Relaxed crystal structures

Y2Fe2Si2C (C2/m), relaxed in r2SCAN:
{"group": "C2/m", "cell": {"a": 10.713, "b": 3.938, "c": 6.81, "beta": 130.14}, "sites": [["Y", "4i", 0.4413, 0, 0.7069], ["Fe", "4i", 0.2008, 0, 0.0982], ["Si", "4i", 0.1593, 0, 0.7142], ["C", "2a", 0, 0, 0]]}

Y2Fe2Si2C (C2/m), relaxed in PBEsol:
{"group": "C2/m", "cell": {"a": 10.444, "b": 3.888, "c": 6.669, "beta": 129.45}, "sites": [["Y", "4i", 0.4403, 0, 0.7062], ["Fe", "4i", 0.2012, 0, 0.0951], ["Si", "4i", 0.1618, 0, 0.7166], ["C", "2a", 0, 0, 0]]}

YAuSi (P-62m), relaxed in r2SCAN:
{"group": "P-62m", "cell": {"a": 6.995, "c": 4.165}, "sites": [["Y", "3f", 0.4129, 0, 0], ["Au", "3g", 0.7374, 0, 0.5], ["Si", "1a", 0, 0, 0], ["Si", "2d", "1/3", "2/3", 0.5]]}
